Relaxed structures: Fm-3m GeTe(110) on I41/amd ZrSiO4(100)

3 cells of GeTe(110) on 2 of ZrSiO4(100), with [001] along [001]; the film is strained by +4.8% and +0.8% in the plane and −2.0% along its normal. The learned potential PET-MAD placed the film on the substrate, for up to three pairs of terminations. DFT then relaxed up to 6 Å on each side of the interface, with the rest of the substrate held and the rest of the film rigid, and the same atoms of each slab alone.

The strained slab of Fm-3m GeTe(110) alone (33 Ge and 33 Te atoms), relaxed in r2SCAN+rVV10:
66
Lattice="5.9897 0 0 0 13.211 0 0 0 34.56" pbc="T T F"
Te 5.421 0.485 6.942
Te 5.422 4.888 6.941
Te 5.423 9.292 6.942
Ge 2.083 0.473 7.198
Ge 2.083 4.877 7.198
Ge 2.084 9.281 7.198
Ge 5.265 2.815 8.797
Ge 5.265 7.219 8.798
Ge 5.264 11.623 8.797
Te 2.387 2.634 8.974
Te 2.387 7.038 8.974
Te 2.387 11.442 8.974
Te 5.392 0.485 11.084
Te 5.391 4.888 11.084
Te 5.392 9.292 11.084
Ge 2.13 0.738 11.211
Ge 2.128 5.142 11.211
Ge 2.13 9.545 11.212
Te 2.37 2.73 13.161
Ge 5.258 3.005 13.158
Te 2.37 7.133 13.161
Ge 5.258 7.409 13.158
Te 2.37 11.537 13.161
Ge 5.258 11.813 13.158
Te 5.364 0.528 15.22
Ge 2.264 0.804 15.216
Te 5.364 4.931 15.22
Ge 2.264 5.207 15.216
Te 5.364 9.335 15.22
Ge 2.264 9.611 15.216
Te 2.37 2.73 17.279
Ge 5.258 3.005 17.275
Te 2.37 7.133 17.279
Ge 5.258 7.409 17.275
Te 2.37 11.537 17.279
Ge 5.258 11.813 17.275
Te 5.364 0.528 19.338
Ge 2.264 0.804 19.334
Te 5.364 4.931 19.338
Ge 2.264 5.207 19.334
Te 5.364 9.335 19.338
Ge 2.264 9.611 19.334
Te 2.37 2.73 21.397
Ge 5.258 3.005 21.393
Te 2.37 7.133 21.397
Ge 5.258 7.409 21.393
Te 2.37 11.537 21.397
Ge 5.258 11.813 21.393
Te 5.392 0.502 23.448
Ge 2.132 0.742 23.365
Te 5.392 4.906 23.448
Ge 2.132 5.145 23.365
Te 5.392 9.31 23.448
Ge 2.132 9.549 23.365
Te 2.4 2.655 25.613
Te 2.4 7.059 25.613
Te 2.4 11.463 25.613
Ge 5.259 2.831 25.811
Ge 5.259 7.234 25.811
Ge 5.259 11.638 25.811
Ge 2.128 0.5 27.394
Ge 2.128 4.903 27.394
Ge 2.128 9.307 27.394
Te 5.433 0.494 27.673
Te 5.433 4.898 27.673
Te 5.433 9.301 27.673
